Relaxed surfaces of Ta4Cu2O11 (C2/c)

Miller indices refer to the conventional cell with roughly a = 10.7 Å, b = 6.3 Å, c = 12.9 Å, beta = 106.1°. A slab's termination, or an adsorbate's site, needn't be the most stable one. Unless it was free, the lattice is the bulk crystal's, which may come from another functional.

A (10-1) slab (12 Cu, 66 O and 24 Ta atoms), relaxed in r2SCAN+U:
102
Lattice="6.3205 0 0 0 14.1848 0 0 0 28.8848" pbc="T T F"
O 6.178 2.034 6.931
Cu 6.049 3.872 7.182
O 5.814 5.61 7.819
O 3.596 12.964 7.909
O 4.229 9.165 8.194
Ta 0.628 1.248 8.358
O 2.448 1.659 8.436
O 0.998 8.935 8.39
O 3.078 6.354 8.719
Ta 2.748 8.231 8.689
O 0.076 13.645 8.719
O 4.174 3.825 9.037
O 5.605 11.176 9.025
Ta 4.961 5.675 9.408
Ta 4.533 12.801 9.36
Cu 1.505 12.611 9.482
Ta 5.848 9.412 9.581
Cu 1.687 5.502 9.7
O 6.31 2.175 9.826
Ta 3.659 2.234 9.852
O 5.361 7.493 9.9
O 4.218 0.413 10.095
O 3.02 11.738 10.314
O 2.747 8.599 10.439
O 0.086 4.846 10.476
O 2.249 2.83 10.933
O 0.77 9.965 11.007
O 4.698 9.906 11.298
O 3.747 5.35 11.365
O 4.683 2.786 11.518
O 5.633 12.476 11.486
Ta 0.308 3.206 11.582
Ta 2.752 10.28 11.603
Cu 3.241 7.021 12.096
Cu 6.19 14.141 12.073
O 0.543 1.615 12.675
Ta 3.557 3.951 12.723
O 1.561 4.27 12.715
Ta 5.835 11.011 12.656
O 1.525 11.335 12.748
O 2.632 8.707 12.886
O 5.535 4.187 13.212
O 3.862 11.18 13.215
O 3.16 2.19 13.609
O 6.197 9.213 13.676
O 0.969 6.632 13.843
O 2.091 13.706 13.761
Ta 1.516 1.262 14.434
Cu 4.66 1.308 14.44
Ta 0.65 4.836 14.442
O 3.291 4.836 14.442
Cu 4.66 8.363 14.445
Ta 2.411 11.928 14.442
O 6.122 11.928 14.442
Ta 1.516 8.409 14.451
O 0.969 3.04 15.042
O 2.091 10.15 15.124
O 6.197 0.458 15.209
O 3.16 7.481 15.276
O 5.535 5.484 15.673
O 3.862 12.675 15.669
O 2.632 0.964 15.998
O 1.525 12.521 16.137
O 1.561 5.401 16.17
Ta 3.557 5.72 16.162
O 0.543 8.057 16.21
Ta 5.835 12.845 16.229
Cu 3.241 2.65 16.788
Cu 6.19 9.715 16.812
Ta 0.308 6.465 17.303
Ta 2.752 13.576 17.282
O 4.683 6.885 17.367
O 5.633 11.38 17.399
O 3.747 4.321 17.52
O 4.698 13.95 17.587
O 0.77 13.891 17.878
O 2.249 6.841 17.952
O 2.747 1.072 18.446
O 0.086 4.826 18.408
O 3.02 12.118 18.571
O 4.218 9.259 18.79
O 5.361 2.178 18.985
Ta 3.659 7.437 19.033
O 6.31 7.497 19.059
Cu 1.687 4.169 19.185
Ta 5.848 0.259 19.304
Cu 1.505 11.245 19.403
Ta 4.961 3.997 19.476
Ta 4.533 11.055 19.524
O 4.174 5.846 19.847
O 5.605 12.68 19.86
Ta 2.748 1.44 20.196
O 3.078 3.317 20.166
O 0.076 10.211 20.166
O 2.448 8.012 20.449
O 0.998 0.736 20.495
Ta 0.628 8.423 20.527
O 4.229 0.506 20.691
O 3.596 10.892 20.976
O 5.814 4.061 21.066
Cu 6.049 5.799 21.703
O 6.178 7.637 21.954

A (10-1) slab (12 Cu, 66 O and 24 Ta atoms), relaxed in r2SCAN+U with the first 34 atoms held:
102
Lattice="6.3205 0 0 0 14.1848 0 0 0 28.4411" pbc="T T F"
O 2.418 2.921 12.112
O 0.742 10.014 12.112
O 4.8 2.822 12.616
Ta 0.46 3.224 12.605
O 3.803 5.43 12.645
O 4.681 9.915 12.616
Ta 2.701 10.316 12.605
O 5.678 12.522 12.645
Cu 0 0 13.243
Cu 3.16 7.092 13.243
O 0.642 1.663 13.84
O 2.518 8.755 13.84
Ta 3.62 3.868 13.88
O 1.64 4.27 13.869
Ta 5.861 10.961 13.88
O 1.521 11.363 13.869
O 5.579 4.171 14.374
O 3.902 11.263 14.374
O 3.247 2.15 14.817
O 6.234 9.243 14.817
O 1.023 6.637 14.94
O 2.137 13.729 14.94
Ta 1.58 1.289 15.573
Cu 4.74 1.289 15.573
Ta 0.672 4.836 15.573
O 3.36 4.836 15.573
Ta 1.58 8.382 15.573
Cu 4.74 8.382 15.573
Ta 2.488 11.928 15.573
O 6.121 11.928 15.573
O 1.023 3.034 16.207
O 2.137 10.127 16.207
O 6.234 0.429 16.329
O 3.247 7.521 16.329
O 3.851 0.709 6.542
O 5.63 7.801 6.542
O 1.369 0.24 8.008
O 0.562 2.875 7.96
O 1.791 7.332 8.008
O 2.598 9.967 7.96
Ta 3.274 0.551 8.151
Ta 6.206 7.643 8.151
Cu 6.273 4.503 8.369
Cu 3.207 11.595 8.369
O 5.542 6.048 9.04
O 3.939 13.14 9.04
Ta 0.477 1.513 9.124
O 4.772 1.527 9.118
Ta 2.683 8.606 9.124
O 4.709 8.619 9.118
O 2.404 1.815 9.687
O 0.756 8.907 9.687
O 4.226 4.032 10.269
O 3.04 6.667 10.303
O 5.255 11.124 10.269
O 0.121 13.76 10.303
Ta 4.653 5.838 10.832
Ta 4.828 12.931 10.832
Ta 3.915 2.252 10.872
Ta 5.566 9.345 10.872
O 0.074 2.248 10.957
Cu 1.525 5.808 10.979
O 3.087 9.34 10.957
Cu 1.635 12.901 10.979
O 4.072 0.407 11.503
O 5.409 7.5 11.503
O 0.058 4.909 11.712
O 3.103 12.002 11.712
O 5.551 5.427 16.704
O 3.93 12.52 16.704
Ta 3.695 5.804 17.128
Ta 5.786 12.897 17.128
O 2.453 0.979 17.405
O 1.726 5.545 17.442
O 0.708 8.071 17.405
O 1.435 12.638 17.442
Cu 3.058 2.682 17.947
Cu 0.102 9.774 17.947
O 4.778 6.968 18.459
O 4.703 14.061 18.459
O 3.865 4.275 18.56
O 5.616 11.367 18.56
Ta 0.699 6.691 18.826
Ta 2.461 13.784 18.826
O 0.759 0.044 19.537
O 2.402 7.137 19.537
O 0.043 5.015 19.636
O 3.118 12.108 19.636
Ta 5.202 0.458 20.189
Ta 4.279 7.551 20.189
O 3.29 0.639 20.268
Ta 4.546 4.1 20.323
O 6.191 7.731 20.268
Ta 4.935 11.193 20.323
Cu 1.467 4.197 20.467
Cu 1.694 11.289 20.467
O 5.455 2.375 20.55
O 4.026 9.467 20.55
O 3.03 3.558 21.141
O 4.337 5.92 21.139
O 0.131 10.651 21.141
O 5.144 13.013 21.139

A (20-1) slab (8 Cu, 44 O and 16 Ta atoms), relaxed in r2SCAN+U with the first 27 atoms held:
68
Lattice="6.3205 0 0 3.1603 12.5072 0 0 0 25.4094" pbc="T T F"
Ta 3.62 4.663 10.888
O 1.64 5.04 11.028
O 3.247 2.719 11.118
Ta 1.58 1.639 11.498
Cu 4.74 1.639 11.498
O 5.579 4.76 11.459
Cu 3.16 7.892 11.498
O 7.062 11.025 11.538
O 6.234 0.558 11.879
O 4.681 10.745 11.969
Ta 9.021 11.122 12.109
O 1.023 3.022 12.737
O 2.518 9.213 12.673
O 3.36 4.929 12.82
Ta 6.992 4.929 12.82
O 7.344 6.837 12.903
O 2.518 0.646 12.968
Ta 5.861 11.244 13.532
O 7.841 11.622 13.671
O 6.234 9.301 13.761
Cu 3.16 1.967 14.142
Cu 4.74 8.22 14.142
Ta 7.901 8.22 14.142
O 3.902 11.341 14.103
O 5.579 5.099 14.181
O 3.247 7.14 14.523
O 1.64 4.819 14.612
O 3.665 3.631 6.197
O 4.274 6.502 7.347
O 6.196 4.377 7.525
Ta 4.176 4.586 7.534
O 5.669 0.004 7.734
O 4.69 10.893 8.308
O 3.032 8.712 8.353
Ta 2.767 10.856 8.414
O 2.444 4.617 8.747
Cu 6.303 1.399 8.755
Cu 7.801 7.677 8.769
Ta 4.554 7.582 8.933
O 7.205 10.547 8.907
O 6.328 6.554 9.166
Ta 6.851 4.553 9.282
O 4.769 4.041 9.4
O 0.721 2.673 9.965
O 5.292 8.942 9.998
Ta 5.692 10.882 9.985
O 3.045 10.989 10.24
O 2.196 0.273 10.272
O 3.755 6.589 10.312
Ta 3.623 5.109 14.724
O 5.466 1.051 15.25
O 3.736 3.237 15.414
O 8.393 9.669 15.412
O 6.181 11.449 15.436
Ta 8.799 11.585 15.483
O 7.043 7.34 15.842
Ta 6.52 5.507 15.984
O 4.641 5.591 16.352
Ta 4.432 1.751 16.695
O 3.921 11.617 16.76
Cu 6.568 8.785 17.052
Ta 5.746 11.75 17.23
O 7.754 12.264 17.163
O 7.331 4.641 17.304
O 2.643 1.262 17.528
Cu 1.357 2.73 17.566
O 5.59 2.507 17.779
O 6.037 10.208 18.137

A (11-1) slab (8 Cu, 44 O and 16 Ta atoms), relaxed in r2SCAN+U with the first 24 atoms held:
68
Lattice="6.1942 0 0 0.2887 12.8971 0 0 0 25.1387" pbc="T T F"
Cu 0.128 1.477 11.314
Cu 3.225 1.477 11.314
O 0.259 4.706 11.335
Ta 2.597 4.735 11.337
Cu 3.369 7.925 11.314
O 0.285 11.144 11.294
Ta 4.141 11.115 11.292
O 4.342 9.317 12.126
O 2.411 2.933 12.182
O 2.597 11.472 12.457
O 4.093 5.087 12.682
O 4.993 11.947 12.925
O 0.679 0.782 12.975
O 1.812 5.526 13.023
O 5.901 7.165 13.114
Ta 5.994 5.227 13.179
Ta 0.787 11.707 13.192
O 0.415 9.819 13.734
O 0.252 3.453 13.825
Ta 1.74 2.215 13.93
Cu 1.884 8.663 13.93
Ta 4.981 8.663 13.93
O 3.228 0.977 14.036
O 3.354 7.508 14.127
O 2.352 3.769 6.345
O 1.581 10.765 7.594
O 4.173 12.147 7.608
O 5.088 4.151 7.753
Ta 3.123 4.036 7.858
O 2.864 6.051 7.85
O 3.362 8.592 8.012
Ta 3.302 10.497 8.131
O 3.476 2.065 8.221
Cu 4.768 7.278 8.334
Ta 4.579 0.686 8.743
O 6.318 6.237 8.816
Ta 1.742 7.197 8.852
O 0.356 12.62 8.863
O 0.889 8.872 9.192
O 1.728 4.055 9.385
Ta 0.61 10.807 9.443
Ta 5.922 4.146 9.464
O 4.893 10.392 9.474
O 5.742 2.219 9.649
O 2.586 10.832 9.905
O 4.113 4.506 10.125
O 3.858 0.041 10.34
O 2.314 6.631 10.542
O 4.1 10.233 14.725
O 2.772 3.691 14.806
Ta 2.865 5.578 14.836
O 1.76 11.831 14.795
O 4.934 5.183 14.877
Ta 3.839 12.176 14.989
O 1.078 5.895 15.42
O 1.006 1.541 15.485
Cu 5.229 2.142 15.452
O 5.599 12.587 15.49
O 5.588 8.022 15.783
Ta 5.516 6.067 16.444
O 3.584 6.142 16.567
Cu 6.295 9.514 16.678
O 3.101 12.612 16.656
Ta 1.083 12.704 16.722
O 0.697 11.063 17.416
O 5.929 4.799 17.665
Cu 6.124 2.922 17.762
O 0.219 1.087 17.907

A (111) slab (12 Cu, 66 O and 24 Ta atoms), relaxed in r2SCAN+U with the first 40 atoms held:
102
Lattice="6.1942 0 0 0.0335 14.4347 0 0 0 28.7267" pbc="T T F"
O 0.415 1.219 11.806
O 4.328 5.735 11.788
O 3.511 8.426 11.928
O 5.655 12.957 11.872
O 2.597 3.282 12.124
O 1.158 10.381 12.326
O 4.062 0.72 12.752
Ta 0.787 2.912 12.801
O 4.993 3.271 12.791
O 6.059 7.792 12.8
Ta 3.058 10.117 12.769
O 5.07 10.436 12.879
Cu 0.416 6.11 13.441
Cu 3.513 6.11 13.441
Cu 0.433 13.327 13.441
O 1.957 1.783 14.002
Ta 3.968 2.102 14.112
O 0.968 4.428 14.081
O 2.034 8.948 14.09
Ta 0.045 9.308 14.08
O 2.965 11.499 14.129
O 5.869 1.838 14.556
O 4.43 8.937 14.757
O 3.516 3.793 14.953
O 1.406 13.698 15.009
O 2.699 6.484 15.093
O 0.418 11.001 15.075
Ta 1.172 1.106 15.737
O 3.51 1.125 15.76
Ta 2.029 4.722 15.778
O 0.547 8.319 15.796
Ta 2.885 8.338 15.818
Ta 2.045 11.94 15.778
Cu 5.143 11.94 15.778
O 1.358 2.96 16.462
O 2.685 10.181 16.547
O 3.673 12.878 16.48
O 0.541 5.651 16.602
O 5.822 0.507 16.799
O 4.382 7.606 17
O 4.248 5.657 6.696
O 5.634 13.104 6.84
O 1.636 5.583 7.954
O 2.122 13.07 8.106
Ta 3.543 5.645 8.263
O 2.852 10.399 8.254
Ta 0.201 12.98 8.376
O 1.143 2.779 8.602
Cu 3.401 8.755 8.667
O 4.991 4.543 9.173
Cu 2.601 1.81 9.318
Ta 0.813 4.408 9.252
O 4.124 7.195 9.304
O 5.027 11.815 9.307
Ta 2.979 11.858 9.299
O 5.922 0.046 9.418
O 2.691 4.559 9.958
O 1.15 11.674 10.043
O 4.274 2.039 10.344
O 0.529 6.564 10.413
O 3.384 13.741 10.43
O 5.657 9.254 10.478
Ta 4.203 3.869 11.045
Ta 5.197 7.468 10.98
Cu 1.862 0.223 11.139
Ta 4.883 0.255 11.058
O 0.222 3.902 11.109
O 3.571 11.08 11.133
Ta 5.789 11.089 11.101
Cu 2.055 7.402 11.201
Ta 0.026 7.305 17.338
Ta 4.046 0.162 17.385
O 1.126 12.269 17.447
O 2.019 0.368 17.539
O 2.998 4.887 17.537
O 2.067 7.563 17.619
Cu 0.628 3.143 18.197
Cu 3.512 3.185 18.296
Cu 3.358 10.271 18.404
O 5.137 6.044 18.627
O 5.261 13.388 18.572
O 4.101 1.476 18.923
Ta 3.002 6.319 18.935
O 6.166 8.576 18.876
Ta 1.218 13.485 18.928
O 2.948 12.979 19.396
O 1.329 5.824 19.58
O 6.008 3.344 19.868
O 0.788 0.62 20.038
O 3.442 7.929 20.042
O 4.312 10.527 20.137
Ta 5.651 5.249 20.228
Ta 4.746 12.487 20.162
O 0.425 12.277 20.264
O 3.779 5.086 20.357
Ta 5.348 8.702 20.513
Ta 5.314 1.398 20.573
Cu 1.986 8.845 20.824
O 5.664 6.905 21.231
O 4.673 14.033 21.209
O 0.39 9.513 21.559
O 5.162 2.221 22.086
